Relaxed point defects in InTe (P-6m2)

Each is one defect in a periodic cell, named by the atoms that it adds and removes. Nearby atoms may have rearranged, and its site needn't be the most stable one. Unless it was free, the lattice is the bulk crystal's, which may come from another functional.

One interstitial Te atom (In28Te29, charge -4), relaxed in r2SCAN+rVV10:
57
Lattice="8.6235 7.4681 0 -2.1559 11.2022 0 0 0 17.7731" pbc="T T T"
In 7.549 10.427 0.927
In 4.96 13.99 0.864
In 2.16 11.305 1.28
In 6.037 18.041 1.341
In 2.203 3.356 1.411
In 0.051 7.254 1.38
In 4.217 7.422 1.684
Te 5.064 11.509 2.127
Te -0.482 11.953 2.531
Te 2.569 13.863 2.456
Te 1.991 8.846 2.722
Te 6.347 15.606 2.744
Te 0.315 4.859 2.845
Te 6.53 8.48 2.904
Te 4.386 5.499 3.713
Te 4.288 7.6 5.944
Te -0.019 0.119 6.135
Te 2.181 11.326 6.081
Te 2.151 3.823 6.151
Te -0.039 7.549 6.163
Te 6.4 11.303 6.192
Te 4.329 14.993 6.216
In 6.402 6.374 7.444
In -0.017 2.63 7.534
In 2.211 6.376 7.466
In 0.027 10.09 7.459
In 2.144 13.744 7.541
In 4.257 9.963 7.62
In 6.466 13.749 7.618
In 6.383 6.396 10.23
In 0 10.098 10.24
In -0.041 2.614 10.316
In 2.203 6.382 10.262
In 2.129 13.76 10.319
In 4.286 10.305 10.384
In 6.484 13.775 10.395
Te 8.569 7.553 11.631
Te 4.263 15.101 11.642
Te 2.149 3.874 11.656
Te 0.031 7.625 11.654
Te 4.293 7.669 11.673
Te 2.002 11.338 11.807
Te 6.525 11.329 11.852
Te 4.003 12.5 14.608
Te 0.138 5.095 14.759
Te 6.471 16.209 14.873
Te -0.254 12.399 15.019
Te 4.149 5.035 15.086
Te 2.133 8.697 15.076
Te 6.209 8.86 15.121
In 4.272 14.909 16.113
In -0.065 7.437 16.35
In 2.066 11.266 16.284
In 1.944 3.682 16.424
In 8.31 7.494 16.403
In 6.362 11.789 16.379
In 4.24 7.46 16.619

One interstitial Te atom (In28Te29, charge +1, atomic moments summing to 0.6 μB), relaxed in r2SCAN+rVV10:
57
Lattice="8.6235 7.4681 0 -2.1559 11.2022 0 0 0 17.7731" pbc="T T T"
In 8.214 7.319 1.118
In 2.45 11.045 1.128
In 2.121 4.181 1.222
In 4.284 7.524 1.421
In -0.061 7.57 1.394
In 6.442 11.261 1.393
In 4.265 14.96 1.373
Te -0.06 12.5 1.615
Te 4.284 5.015 2.806
Te -0.046 5.059 2.793
Te 2.116 8.783 2.79
Te 6.457 8.772 2.798
Te 4.241 12.476 2.78
Te 6.376 16.258 2.776
Te -0.065 11.735 4.249
Te 2.204 3.756 6.193
Te 4.356 7.444 6.231
Te 0.041 7.477 6.195
Te 6.527 11.177 6.205
Te 4.341 14.91 6.181
Te 2.277 11.144 6.389
Te 6.44 18.628 6.489
In 0.079 2.568 7.642
In 2.188 6.211 7.602
In 2.192 13.719 7.61
In 6.516 13.68 7.563
In 6.376 6.092 7.703
In 0.081 9.865 7.717
In 4.49 9.872 7.693
In 6.506 13.691 10.342
In 0.066 2.531 10.408
In 2.182 6.227 10.377
In 2.185 13.711 10.382
In 6.491 6.203 10.469
In 0.052 9.937 10.472
In 4.385 9.952 10.457
Te 0.03 0.03 11.759
Te 2.207 3.753 11.79
Te 0.014 7.433 11.769
Te 4.317 7.457 11.784
Te 2.205 11.226 11.769
Te 6.528 11.233 11.77
Te 4.353 14.896 11.763
Te 4.357 5.031 14.934
Te 2.112 8.618 14.904
Te 6.332 8.799 14.894
Te 4.344 12.493 14.903
Te 6.424 16.12 14.897
Te -0.091 5.03 14.951
Te -0.044 12.48 15.082
In 8.449 7.428 16.147
In 2.141 3.886 16.241
In 2.232 11.13 16.153
In -0.047 7.503 16.375
In 4.292 7.485 16.386
In 6.436 11.224 16.377
In 4.287 14.93 16.361

One interstitial Te atom (In28Te29, charge +3, atomic moments summing to 0.6 μB), relaxed in r2SCAN+rVV10:
57
Lattice="8.6235 7.4681 0 -2.1559 11.2022 0 0 0 17.7731" pbc="T T T"
In 1.905 3.652 1.205
In 1.945 11.111 1.237
In 4.291 14.908 1.179
In 8.384 7.297 1.25
In 4.149 7.641 1.32
In 6.516 11.09 1.332
In -0.133 7.429 1.375
Te 4.154 4.881 2.508
Te -0.249 12.36 2.591
Te 4.155 12.398 2.58
Te -0.089 4.943 2.788
Te 6.352 8.646 2.76
Te 1.992 8.715 2.787
Te 6.298 16.098 2.775
Te 2.152 13.76 4.391
Te -2.064 11.224 6.048
Te 0.151 7.539 6.11
Te 4.467 7.552 6.078
Te 6.665 11.29 6.099
Te 2.29 11.371 6.337
Te 2.387 3.755 6.381
Te 4.477 14.966 6.425
In 0.074 2.421 7.53
In 2.342 6.441 7.544
In 0.012 9.998 7.535
In 4.59 10.007 7.518
In 6.593 6.378 7.582
In 6.758 13.694 7.619
In 2.379 13.767 7.96
In 0.11 2.502 10.328
In 2.273 6.238 10.328
In 0.088 10.009 10.328
In 4.393 9.995 10.31
In 6.563 6.269 10.362
In 6.58 13.705 10.393
In 2.249 13.724 10.687
Te 0.123 7.512 11.667
Te 4.391 7.513 11.688
Te -2.063 11.237 11.708
Te 6.55 11.191 11.683
Te 2.156 3.814 11.772
Te 2.242 11.138 11.766
Te 4.472 15.017 11.785
Te 4.189 4.94 14.922
Te -0.164 4.965 14.93
Te 2.033 8.629 14.948
Te -0.122 12.395 14.885
Te 4.197 12.378 14.908
Te 6.422 16.126 14.885
Te 6.341 8.676 14.974
In 2.006 3.683 16.222
In 8.528 7.393 16.248
In 2.03 11.144 16.245
In 4.246 14.899 16.193
In 4.193 7.398 16.299
In 6.339 11.177 16.31
In -0.105 7.422 16.365

One interstitial Te atom (In28Te29, charge -1, atomic moments summing to 0.5 μB), relaxed in r2SCAN+rVV10:
57
Lattice="8.6235 7.4681 0 -2.1559 11.2022 0 0 0 17.7731" pbc="T T T"
In 0.026 7.289 1.265
In 4.307 7.325 1.266
In -2.043 11.093 1.338
In 2.014 11.137 1.315
In 6.574 11.159 1.375
In 4.223 14.824 1.355
In 2.101 3.54 2.408
Te 2.153 8.575 2.638
Te 6.505 8.608 2.632
Te 4.25 12.298 2.657
Te 6.444 16.016 2.659
Te 4.44 5.003 2.948
Te -0.183 5.055 3.052
Te -0.007 11.991 3.189
Te 4.321 7.45 6.111
Te 6.482 11.155 6.123
Te 4.345 14.874 6.113
Te 2.181 3.691 6.198
Te 0.015 7.47 6.155
Te 2.213 11.145 6.151
Te 6.433 18.616 6.163
In -0.006 2.438 7.532
In 2.186 6.225 7.519
In 6.441 6.153 7.518
In 4.366 9.908 7.536
In 0.024 9.957 7.524
In 2.222 13.631 7.526
In 6.498 13.646 7.513
In 0.018 2.459 10.308
In 2.191 6.201 10.296
In 6.456 6.185 10.291
In 4.347 9.941 10.295
In 0.029 9.973 10.298
In 2.197 13.652 10.3
In 6.501 13.66 10.291
Te 0.021 7.478 11.634
Te 2.182 3.706 11.66
Te 4.324 7.463 11.678
Te 2.199 11.173 11.683
Te 6.483 11.177 11.681
Te 4.341 14.892 11.671
Te 6.445 18.631 11.658
Te -0.016 12.129 14.571
Te 4.434 5.015 14.735
Te -0.157 5.106 14.664
Te 2.172 8.669 14.981
Te 6.585 8.78 15.041
Te 6.293 16.144 14.976
Te 4.288 12.347 15.089
In -0.097 7.491 16.236
In 4.41 7.447 16.253
In -1.999 11.183 16.302
In 1.973 11.22 16.293
In 2.118 5.071 16.396
In 6.636 11.272 16.374
In 4.164 14.874 16.354
Te 1.801 2.678 17.627

One interstitial Te atom (In28Te29, charge -3, atomic moments summing to 0.6 μB), relaxed in r2SCAN+rVV10:
57
Lattice="8.6235 7.4681 0 -2.1559 11.2022 0 0 0 17.7731" pbc="T T T"
In 4.967 14.024 0.874
In 7.466 10.477 0.968
In 2.174 11.32 1.329
In 2.173 3.411 1.411
In 0.059 7.26 1.355
In 6.115 18.113 1.355
In 4.266 7.47 1.57
Te 4.969 11.592 2.255
Te 2.572 14.089 2.522
Te -0.411 12.018 2.586
Te 2.025 8.807 2.69
Te 6.377 15.656 2.724
Te 0.26 4.882 2.856
Te 6.539 8.485 2.922
Te 4.426 5.555 3.614
Te 2.145 3.83 6.126
Te -0.032 7.55 6.118
Te 8.599 7.564 6.111
Te 2.149 11.321 6.102
Te 6.434 11.305 6.148
Te 4.267 7.668 6.185
Te 4.313 15.007 6.184
In -0.001 2.598 7.516
In 2.136 6.332 7.516
In 6.443 6.347 7.492
In -0.01 10.059 7.474
In 2.131 13.781 7.533
In 4.282 10.138 7.598
In 6.471 13.779 7.562
In -0.019 2.55 10.297
In 2.142 6.296 10.308
In 6.437 6.315 10.271
In -0.028 10.023 10.253
In 2.131 13.746 10.31
In 6.472 13.762 10.344
In 4.288 10.088 10.367
Te 2.138 3.795 11.69
Te 8.588 7.526 11.673
Te -0.004 7.567 11.696
Te 4.287 7.554 11.688
Te 2.059 11.263 11.707
Te 6.475 11.274 11.738
Te 4.273 15.035 11.669
Te 4.012 12.491 14.613
Te 0.088 5.069 14.765
Te 6.459 16.224 14.895
Te -0.222 12.413 15.019
Te 4.143 5.035 15.063
Te 2.12 8.733 15.056
Te 6.254 8.877 15.08
In 4.259 14.901 16.111
In -0.062 7.435 16.33
In 2.078 11.291 16.314
In 1.944 3.697 16.413
In 8.339 7.515 16.404
In 6.338 11.764 16.375
In 4.255 7.491 16.524

In in place of one Te atom (In29Te27, charge +1), relaxed in r2SCAN+rVV10:
56
Lattice="8.6235 7.4681 0 -2.1559 11.2022 0 0 0 17.7731" pbc="T T T"
In 2.178 11.26 1.224
In 0.059 0.589 1.321
In 1.658 3.275 1.413
In 4.105 7.379 1.4
In -0.19 7.556 1.413
In 4.156 15.232 1.433
In 6.225 11.248 1.468
Te 3.885 4.828 2.714
Te 2 8.848 2.741
Te 6.415 16.602 2.684
Te -0.212 5.032 2.787
Te 6.269 8.695 2.753
Te 4.093 12.674 2.779
In 0.27 11.886 3.908
Te 0.148 7.412 6.045
Te 4.47 7.39 6.005
Te 4.49 14.859 6.027
Te 2.321 3.596 6.056
Te 6.649 11.116 6.059
Te -1.938 11.171 6.122
Te 2.393 11.11 6.218
In 6.592 6.123 7.41
In 2.325 6.161 7.394
In 6.641 13.609 7.444
In 0.17 2.461 7.514
In 0.197 9.842 7.527
In 4.61 9.804 7.516
In 2.365 13.662 7.492
In 2.339 6.135 10.185
In 6.661 6.16 10.205
In 6.653 13.615 10.227
In 0.172 2.435 10.286
In 0.186 9.878 10.296
In 4.518 9.861 10.292
In 2.352 13.637 10.266
Te 2.332 3.688 11.615
Te 4.479 7.35 11.604
Te 0.192 7.367 11.606
Te -2.005 11.13 11.616
Te 2.348 11.14 11.624
Te 4.508 14.891 11.607
Te 6.636 11.155 11.656
Te -0.238 12.597 14.827
Te -0.245 5.065 15.045
Te 4.077 5.054 15.024
Te 1.941 8.797 15.031
Te 6.205 8.83 14.998
Te 6.286 16.303 15.007
Te 4.132 12.608 15.077
In 1.86 11.372 16.199
In 8.441 7.626 16.329
In 1.931 3.797 16.43
In 4.108 7.536 16.397
In -0.214 7.55 16.412
In 4.132 15.125 16.42
In 6.255 11.276 16.452

In in place of one Te atom (In29Te27, charge +3), relaxed in r2SCAN+rVV10:
56
Lattice="8.6235 7.4681 0 -2.1559 11.2022 0 0 0 17.7731" pbc="T T T"
In 2.098 3.982 1.237
In 2.263 11.136 1.361
In 4.283 14.969 1.437
In 6.433 18.634 1.373
In 0.001 7.448 1.459
In 4.285 7.429 1.494
In 6.421 11.172 1.503
Te 6.482 16.205 2.846
Te 0.006 4.907 2.872
Te 4.213 4.878 2.861
Te 6.506 8.649 2.867
Te 2.114 8.741 2.879
Te 4.238 12.492 2.869
In -0.041 12.287 3.986
Te 2.136 3.654 6.042
Te -0.032 7.488 6.022
Te 4.314 7.471 5.973
Te 6.48 11.225 6.014
Te 4.3 14.924 6.027
Te -2.104 11.239 6.1
Te 2.093 11.235 6.072
In 6.397 6.176 7.414
In 2.146 6.282 7.371
In 4.392 9.927 7.394
In 6.464 13.697 7.442
In -0.04 2.531 7.505
In 0.012 9.91 7.521
In 2.174 13.721 7.487
In 2.159 6.198 10.172
In 6.505 6.249 10.211
In 4.299 9.986 10.194
In 6.482 13.697 10.223
In 0.002 2.507 10.283
In 0.017 9.949 10.293
In 2.17 13.701 10.265
Te 4.3 7.48 11.52
Te 2.163 3.763 11.611
Te 0.024 7.438 11.599
Te 8.62 7.475 11.62
Te 2.176 11.209 11.619
Te 6.433 11.211 11.604
Te 4.332 14.97 11.588
Te 0.002 12.431 14.898
Te -0.085 4.969 15.025
Te 4.328 5.003 15.018
Te 2.151 8.676 15.075
Te 6.44 8.709 15.112
Te 4.314 12.443 15.069
Te 6.478 16.169 15.078
In 2.14 3.704 16.22
In -2.093 11.23 16.328
In 2.111 11.213 16.323
In 0.004 7.428 16.449
In 4.304 14.941 16.429
In 4.302 7.441 16.479
In 6.447 11.194 16.494

In in place of one Te atom (In29Te27, charge -1), relaxed in r2SCAN+rVV10:
56
Lattice="8.6235 7.4681 0 -2.1559 11.2022 0 0 0 17.7731" pbc="T T T"
In 2.038 3.038 1.325
In 0.083 0.635 1.375
In 4.154 7.41 1.365
In -0.001 7.528 1.406
In 6.418 11.249 1.375
In 4.327 15.142 1.428
In 1.975 11.743 1.488
Te 0.068 4.923 2.636
Te 2.12 8.945 2.641
Te 6.554 16.578 2.615
Te 4.065 4.816 2.651
Te 6.269 8.723 2.737
Te 4.42 12.637 2.781
In -0.042 11.959 3.724
Te 2.172 3.65 6.09
Te -0.007 7.44 6.072
Te 4.316 7.409 6.081
Te 6.508 11.16 6.107
Te 4.318 14.911 6.102
Te 2.206 11.159 6.174
Te 6.425 18.62 6.188
In 2.158 6.186 7.448
In 0.023 2.46 7.53
In 0.015 9.901 7.513
In 4.394 9.877 7.516
In 2.196 13.673 7.523
In 6.479 13.657 7.482
In 6.421 6.158 7.551
In 2.187 6.171 10.242
In 0.036 2.45 10.306
In 6.471 6.158 10.326
In 0.025 9.916 10.295
In 4.368 9.893 10.302
In 2.2 13.664 10.306
In 6.492 13.655 10.268
Te 0.031 7.416 11.646
Te 2.195 11.155 11.649
Te 2.184 3.709 11.668
Te 4.303 7.41 11.686
Te -2.147 11.159 11.669
Te 6.502 11.178 11.674
Te 4.35 14.879 11.706
Te 0.011 12.392 14.852
Te -0.019 4.991 15.024
Te 4.277 4.957 15.002
Te 6.387 8.732 14.959
Te 2.123 8.756 15.018
Te 4.298 12.517 14.97
Te 6.453 16.24 15.027
In 2.139 3.625 16.35
In -0.001 0.107 16.37
In -0.012 7.491 16.401
In 4.264 7.453 16.363
In 6.415 11.214 16.36
In 4.319 14.981 16.406
In 2.171 11.269 16.459

In in place of one Te atom (In29Te27, charge -3), relaxed in r2SCAN+rVV10:
56
Lattice="8.6235 7.4681 0 -2.1559 11.2022 0 0 0 17.7731" pbc="T T T"
In 4.3 7.452 1.32
In -0.052 7.488 1.385
In 6.467 11.183 1.366
In 4.279 14.864 1.378
In -1.821 11.427 1.606
In 1.747 11.389 1.598
In 2.162 3.275 1.667
Te -0.024 5.003 2.69
Te 4.319 5 2.702
Te 2.146 8.66 2.687
Te 6.402 8.707 2.705
Te 4.281 12.367 2.701
Te 6.384 16.177 2.697
In -0.032 12.387 3.619
Te 0.013 0.025 6.014
Te 2.176 3.757 6.014
Te 2.169 11.23 6.026
Te 0.006 7.481 6.1
Te 4.291 7.47 6.094
Te 6.486 11.213 6.094
Te 4.325 14.982 6.107
In 0.045 2.499 7.429
In 0.016 9.991 7.428
In 2.169 13.715 7.437
In 2.171 6.203 7.501
In 6.484 6.304 7.498
In 4.309 9.97 7.473
In 6.476 13.709 7.471
In 0.037 2.48 10.225
In 0.014 9.972 10.224
In 2.166 13.691 10.233
In 2.203 6.248 10.297
In 6.441 6.206 10.29
In 4.354 9.909 10.269
In 6.483 13.695 10.254
Te 2.168 3.724 11.644
Te -0.006 7.495 11.639
Te -2.146 11.202 11.631
Te 2.173 11.199 11.616
Te 6.512 11.207 11.629
Te 4.31 14.902 11.665
Te 4.329 7.47 11.757
Te 4.244 4.93 15.007
Te 0.022 4.952 15.038
Te 2.107 8.735 15.001
Te 6.453 8.694 14.954
Te -0.029 12.439 15.001
Te 4.271 12.42 14.963
Te 6.422 16.203 15.004
In 4.29 7.458 16.32
In 6.444 11.188 16.348
In -0.037 7.47 16.378
In 4.287 14.91 16.362
In 8.614 7.496 16.536
In 2.125 11.226 16.534
In 2.153 3.667 16.596

In in place of one Te atom (In29Te27, charge +2, atomic moments summing to 0.6 μB), relaxed in r2SCAN+rVV10:
56
Lattice="8.6235 7.4681 0 -2.1559 11.2022 0 0 0 17.7731" pbc="T T T"
In 2.086 3.769 1.211
In -1.823 11.261 1.31
In 1.762 11.313 1.39
In 4.305 14.987 1.44
In 0.036 7.406 1.458
In 4.3 7.453 1.458
In 6.339 11.139 1.485
Te 6.63 8.58 2.738
Te -0.008 4.84 2.803
Te 4.171 4.869 2.791
Te 2.125 8.787 2.802
Te 4.101 12.462 2.752
Te 6.529 16.246 2.774
In 0.019 12.39 4.127
Te -0.01 7.492 6.039
Te 4.326 7.484 5.991
Te 6.495 11.227 6.02
Te 4.327 14.935 6.026
Te 0.025 0.032 6.149
Te 2.167 3.73 6.126
Te 2.162 11.217 6.145
In 6.395 6.178 7.446
In 2.169 6.332 7.439
In 4.439 9.922 7.445
In 6.483 13.7 7.447
In -0.023 2.545 7.519
In 0.017 9.918 7.527
In 2.218 13.733 7.509
In 2.178 6.237 10.234
In 6.483 6.229 10.239
In 4.342 9.964 10.24
In 6.489 13.7 10.235
In 0.006 2.514 10.297
In 0.022 9.949 10.298
In 2.194 13.708 10.284
Te 2.177 3.769 11.62
Te 0.016 7.452 11.635
Te 4.325 7.481 11.612
Te 8.616 7.471 11.619
Te 2.192 11.203 11.618
Te 6.457 11.228 11.644
Te 4.347 14.96 11.634
Te -0.017 12.399 14.789
Te -0.1 4.948 15.028
Te 4.3 4.983 15.017
Te 6.468 16.127 15.04
Te 2.122 8.675 15.057
Te 6.411 8.702 15.064
Te 4.27 12.446 15.07
In 2.119 3.629 16.177
In -2.112 11.21 16.269
In 2.06 11.214 16.338
In -0.006 7.411 16.447
In 4.278 7.442 16.446
In 4.296 14.945 16.431
In 6.403 11.179 16.476

In in place of one Te atom (In29Te27, charge -2, atomic moments summing to 0.6 μB), loosely relaxed in r2SCAN+rVV10:
56
Lattice="8.6235 7.4681 0 -2.1559 11.2022 0 0 0 17.7731" pbc="T T T"
In 4.246 7.362 1.349
In -0.037 7.494 1.396
In 6.39 11.162 1.384
In 4.318 14.95 1.404
In 0.279 0.414 1.466
In 1.957 3.22 1.47
In 1.781 11.427 1.604
Te 4.167 4.832 2.658
Te -0.059 4.968 2.688
Te 2.154 8.693 2.705
Te 6.369 8.652 2.712
Te 4.299 12.456 2.744
Te 6.46 16.354 2.661
In -0.024 12.386 3.688
Te 0 0.007 6.082
Te 2.182 3.759 6.055
Te 0.013 7.484 6.09
Te 4.316 7.455 6.09
Te 2.208 11.209 6.101
Te 6.5 11.212 6.093
Te 4.342 14.97 6.087
In 0.044 2.503 7.457
In 2.173 6.229 7.5
In 6.471 6.251 7.517
In 4.369 9.938 7.49
In 0.026 9.972 7.463
In 2.194 13.722 7.457
In 6.489 13.708 7.474
In 0.049 2.488 10.246
In 2.203 6.242 10.291
In 6.472 6.205 10.303
In 4.373 9.921 10.278
In 0.031 9.962 10.252
In 2.191 13.703 10.251
In 6.5 13.698 10.26
Te -2.132 11.206 11.641
Te 2.195 11.201 11.617
Te 6.519 11.209 11.64
Te 2.184 3.73 11.651
Te 0.015 7.484 11.657
Te 4.337 7.467 11.726
Te 4.337 14.912 11.677
Te 0.007 12.403 14.932
Te 4.262 4.918 15.009
Te -0.027 4.96 15.018
Te 2.116 8.723 15.02
Te 6.421 8.696 14.967
Te 4.271 12.437 14.978
Te 6.432 16.199 15.019
In 4.279 7.429 16.347
In 0.007 0.051 16.435
In 2.12 3.639 16.447
In -0.026 7.463 16.389
In 6.42 11.183 16.367
In 4.302 14.912 16.389
In 2.144 11.22 16.539

Te in place of one In atom (In27Te29, charge +1), relaxed in r2SCAN+rVV10:
56
Lattice="8.6235 7.4681 0 -2.1559 11.2022 0 0 0 17.7731" pbc="T T T"
In 2.133 3.728 1.416
In -0.002 7.447 1.419
In 4.305 7.48 1.411
In 8.611 7.476 1.393
In 2.132 11.205 1.408
In 6.461 11.195 1.405
In 4.287 14.936 1.41
Te -0.028 4.962 2.818
Te 4.283 4.985 2.796
Te 2.136 8.716 2.791
Te 6.456 8.713 2.8
Te -0.032 12.444 2.802
Te 4.294 12.444 2.782
Te 6.45 16.184 2.769
Te 4.337 7.533 6.045
Te 2.479 3.824 6.083
Te 0.058 7.431 6.071
Te 2.104 11.204 6.074
Te 6.17 11.372 6.134
Te 4.379 15.022 6.075
Te 6.44 18.346 6.095
Te 0.04 2.488 7.077
In 2.238 6.31 7.493
In 0.077 9.878 7.535
In 4.18 9.932 7.545
In 2.349 13.635 7.513
In 6.498 13.835 7.533
In 6.342 6.226 7.572
In 0.029 2.481 10.093
In 6.418 6.208 10.34
In 2.194 6.281 10.271
In 0.07 9.924 10.308
In 4.266 9.916 10.315
In 2.264 13.66 10.281
In 6.494 13.773 10.298
Te 0.015 0.049 11.532
Te 2.155 3.71 11.487
Te 6.518 11.187 11.496
Te 0.035 7.461 11.712
Te 2.167 11.218 11.719
Te 4.334 14.942 11.735
Te 4.3 7.47 11.753
Te -0.023 4.961 15.01
Te 4.273 4.965 15.023
Te 2.125 8.701 15.035
Te 6.442 8.704 15.005
Te -0.022 12.442 15.001
Te 4.293 12.434 15.019
Te 6.444 16.17 15.033
In 2.131 3.716 16.407
In -0.016 7.44 16.411
In 4.301 7.46 16.402
In 8.611 7.47 16.389
In 2.133 11.198 16.4
In 6.458 11.186 16.398
In 4.284 14.925 16.402

Te in place of one In atom (In27Te29, charge -1), relaxed in r2SCAN+rVV10:
56
Lattice="8.6235 7.4681 0 -2.1559 11.2022 0 0 0 17.7731" pbc="T T T"
Te 8.383 8.22 0.709
In 2.094 11.145 1.276
In 2.147 3.731 1.374
In -0.219 7.518 1.495
In 4.386 15.075 1.477
In 4.367 7.548 1.579
In 6.36 11.086 1.562
Te -0.277 12.288 2.482
Te -0.025 4.941 2.737
Te 2.027 8.722 2.727
Te 4.093 12.528 2.707
Te 4.256 4.972 2.795
Te 6.406 16.139 3.009
Te 6.111 8.896 3.268
Te 2.169 3.724 6.11
Te 4.306 7.438 6.128
Te 0.024 7.474 6.094
Te -2.139 11.207 6.115
Te 2.147 11.223 6.094
Te 6.492 11.261 6.133
Te 4.318 14.928 6.115
In 4.334 9.962 7.436
In 0.021 2.49 7.487
In 2.153 6.223 7.499
In 6.493 6.209 7.49
In 0.023 9.953 7.489
In 2.179 13.7 7.505
In 6.504 13.736 7.513
In 4.365 9.966 10.218
In 0.03 2.513 10.262
In 6.498 6.222 10.267
In 2.18 6.254 10.267
In 0.045 9.95 10.27
In 2.179 13.701 10.282
In 6.506 13.736 10.292
Te 2.173 3.774 11.642
Te 4.344 7.494 11.634
Te -2.127 11.217 11.634
Te 2.214 11.189 11.628
Te 6.489 11.222 11.635
Te 0.038 7.485 11.691
Te 4.322 14.95 11.676
Te 0.267 12.594 14.718
Te 6.422 8.765 14.942
Te 6.531 16.117 14.911
Te -0.026 4.946 15.106
Te 4.369 5.061 15.064
Te 2.2 8.618 15.086
Te 4.401 12.499 15.073
In -1.921 11.289 15.85
In 2.202 11.193 16.285
In 2.218 3.721 16.372
In -0.008 7.457 16.492
In 4.423 7.493 16.547
In 6.48 11.151 16.543
In 4.373 15.015 16.463

Te in place of one In atom (In27Te29, charge -3), loosely relaxed in r2SCAN+rVV10:
56
Lattice="8.6235 7.4681 0 -2.1559 11.2022 0 0 0 17.7731" pbc="T T T"
Te -2.017 10.809 0.559
In 2.109 3.526 1.53
In 4.489 7.606 1.496
In -0.284 7.742 1.453
In 6.486 11.035 1.533
In 1.924 11.343 1.523
In 4.516 15.125 1.523
Te 0.001 5.054 2.647
Te 2.092 8.733 2.644
Te 4.301 12.484 2.644
Te 4.292 5.028 2.651
Te 6.361 8.786 3.139
Te 0.123 12.557 3.238
Te 6.437 16.009 3.324
Te 2.138 3.778 6.085
Te 0.028 7.452 6.095
Te 4.309 7.451 6.068
Te -2.152 11.204 6.134
Te 2.177 11.189 6.067
Te 6.467 11.22 6.062
Te 4.283 14.912 6.096
In 4.327 9.947 7.444
In 0.002 2.517 7.458
In 2.182 6.24 7.495
In 6.454 6.208 7.462
In 0.039 9.945 7.462
In 2.121 13.691 7.454
In 6.483 13.687 7.456
In 0.011 2.521 10.241
In 6.449 6.195 10.243
In 0.051 9.929 10.244
In 4.354 9.925 10.237
In 2.119 13.649 10.24
In 6.483 13.707 10.243
In 2.188 6.223 10.252
Te 0.027 7.452 11.648
Te -2.145 11.195 11.575
Te 2.195 11.161 11.647
Te 6.473 11.226 11.639
Te 4.272 14.904 11.619
Te 2.151 3.746 11.651
Te 4.321 7.45 11.672
Te 0.148 12.565 14.724
Te 6.446 16.018 14.66
Te 6.321 8.816 14.758
Te -0.005 4.961 15.161
Te 4.318 4.996 15.213
Te 2.109 8.736 15.202
Te 4.302 12.465 15.212
In -2.143 11.204 15.744
In 2.144 3.609 16.507
In -0.173 7.543 16.457
In 4.413 7.556 16.485
In 6.477 11.089 16.508
In 2.009 11.299 16.506
In 4.472 15.056 16.502

Te in place of one In atom (In27Te29, charge -2, atomic moments summing to 0.6 μB), relaxed in r2SCAN+rVV10:
56
Lattice="8.6235 7.4681 0 -2.1559 11.2022 0 0 0 17.7731" pbc="T T T"
Te 8.223 7.998 0.673
In 2.153 3.611 1.43
In 2.044 11.245 1.418
In -0.202 7.559 1.494
In 4.456 7.578 1.541
In 6.45 10.992 1.513
In 4.455 15.081 1.491
Te -0.009 4.956 2.685
Te 4.288 4.994 2.721
Te 2.081 8.709 2.696
Te 4.239 12.504 2.672
Te -0.132 12.367 2.788
Te 6.446 16.104 3.096
Te 6.151 8.882 3.319
Te 2.163 3.743 6.082
Te 4.305 7.447 6.103
Te 0.03 7.474 6.075
Te -2.143 11.21 6.116
Te 2.161 11.221 6.065
Te 6.482 11.261 6.125
Te 4.306 14.931 6.088
In 4.322 9.963 7.436
In 0.024 2.504 7.471
In 2.157 6.228 7.488
In 6.482 6.21 7.472
In 0.035 9.957 7.468
In 2.164 13.703 7.476
In 6.499 13.745 7.486
In 4.353 9.955 10.222
In 0.036 2.516 10.251
In 2.17 6.234 10.255
In 6.489 6.213 10.253
In 0.056 9.94 10.254
In 2.164 13.685 10.261
In 6.502 13.746 10.267
Te 4.327 7.473 11.629
Te -2.122 11.209 11.609
Te 2.205 11.186 11.64
Te 6.486 11.236 11.613
Te 2.173 3.761 11.653
Te 0.037 7.478 11.685
Te 4.304 14.938 11.659
Te 6.35 8.823 14.76
Te 0.203 12.571 14.758
Te 6.514 16.111 14.828
Te -0.014 4.972 15.143
Te 4.36 5.061 15.132
Te 2.178 8.686 15.138
Te 4.342 12.505 15.121
In 0.083 0.094 15.835
In 2.204 3.69 16.426
In 2.137 11.245 16.408
In -0.051 7.514 16.483
In 4.473 7.566 16.511
In 6.469 11.104 16.496
In 4.421 15.039 16.473
